Relaxed structures from a DFT study of the gas-phase protolysis Ni(tmeda)Cl2 + CH3OH → Ni(tmeda)(CH3O)Cl + HCl; tmeda: tetramethylethylenediamine

They can include metastable forms and fragments. Learned potentials proposed many of the starting structures.

A free molecule (7 C, 1 Cl, 19 H, 2 N, 1 Ni and 1 O atoms, triplet), relaxed in ωB97X-D3(BJ):
31
pbc="F F F"
Ni 0.573 -0.697 0.813
C 1.634 2.055 0.747
H 2.477 1.707 1.357
H 1.918 2.978 0.209
H 0.809 2.266 1.437
N 1.26 0.994 -0.201
C 2.402 0.669 -1.07
H 2.683 1.54 -1.691
H 2.14 -0.194 -1.693
H 3.258 0.386 -0.441
C 0.085 1.364 -1.01
H 0.203 2.377 -1.439
H 0.028 0.651 -1.844
C -1.188 1.295 -0.178
H -1.128 2.002 0.66
H -2.06 1.589 -0.791
N -1.38 -0.055 0.388
C -1.942 -0.975 -0.616
H -2.047 -1.972 -0.169
H -2.934 -0.625 -0.954
H -1.257 -1.068 -1.466
C -2.26 -0.003 1.566
H -2.361 -1.012 1.986
H -3.26 0.381 1.293
H -1.804 0.631 2.337
C 0.67 -3.2 -0.44
H 1.466 -3.853 -0.851
H 0.529 -3.508 0.621
H -0.267 -3.469 -0.977
O 1.003 -1.854 -0.588
Cl 0.751 -0.398 3.004

A free molecule (7 C, 1 Cl, 19 H, 2 N, 1 Ni and 1 O atoms, singlet), relaxed in ωB97X-D3(BJ):
31
pbc="F F F"
Ni 0.831 0.224 0.449
C -0.071 2.168 -1.467
H 0.821 2.738 -1.182
H -0.859 2.374 -0.73
H -0.42 2.477 -2.469
N 0.275 0.733 -1.458
C 1.343 0.486 -2.446
H 0.98 0.705 -3.467
H 2.205 1.116 -2.202
H 1.657 -0.566 -2.386
C -0.9 -0.099 -1.791
H -0.531 -1.093 -2.083
H -1.446 0.316 -2.657
C -1.801 -0.218 -0.579
H -2.643 -0.907 -0.775
H -2.233 0.762 -0.333
N -1.003 -0.665 0.577
C -0.78 -2.123 0.552
H -0.103 -2.369 1.38
H -1.738 -2.664 0.654
H -0.298 -2.418 -0.39
C -1.671 -0.298 1.838
H -1.017 -0.598 2.665
H -1.803 0.792 1.877
H -2.658 -0.791 1.911
C 2.279 -0.292 2.852
H 3.222 -0.56 2.339
H 2.204 -0.91 3.768
H 2.374 0.765 3.165
O 1.144 -0.526 2.068
Cl 2.64 1.44 0.319

The reactants' complex (7 C, 2 Cl, 20 H, 2 N, 1 Ni and 1 O atoms, triplet), relaxed in ωB97X-D3(BJ):
33
pbc="F F F"
Ni 0.097 0.899 -0.235
C -2.141 -0.827 0.545
H -2.232 -1.074 -0.519
H -2.606 -1.618 1.161
H -2.658 0.126 0.711
N -0.72 -0.669 0.906
C -0.608 -0.391 2.348
H 0.439 -0.181 2.602
H -0.979 -1.246 2.942
H -1.204 0.5 2.585
C 0.049 -1.881 0.546
H -0.571 -2.785 0.682
H 0.895 -1.967 1.24
C 0.557 -1.801 -0.885
H -0.289 -1.708 -1.582
H 1.115 -2.721 -1.141
N 1.402 -0.607 -1.068
C 1.685 -0.395 -2.497
H 2.249 0.541 -2.615
H 0.743 -0.303 -3.049
H 2.287 -1.231 -2.901
C 2.682 -0.737 -0.352
H 3.284 0.161 -0.533
H 2.526 -0.798 0.73
H 3.23 -1.63 -0.705
Cl -1.238 1.005 -2.065
Cl 1.675 1.948 1.065
C -1.875 3.39 0.13
H -2.314 4.116 0.834
H -1.184 3.903 -0.557
H -2.666 2.92 -0.467
O -1.208 2.347 0.849
H -0.423 2.712 1.296
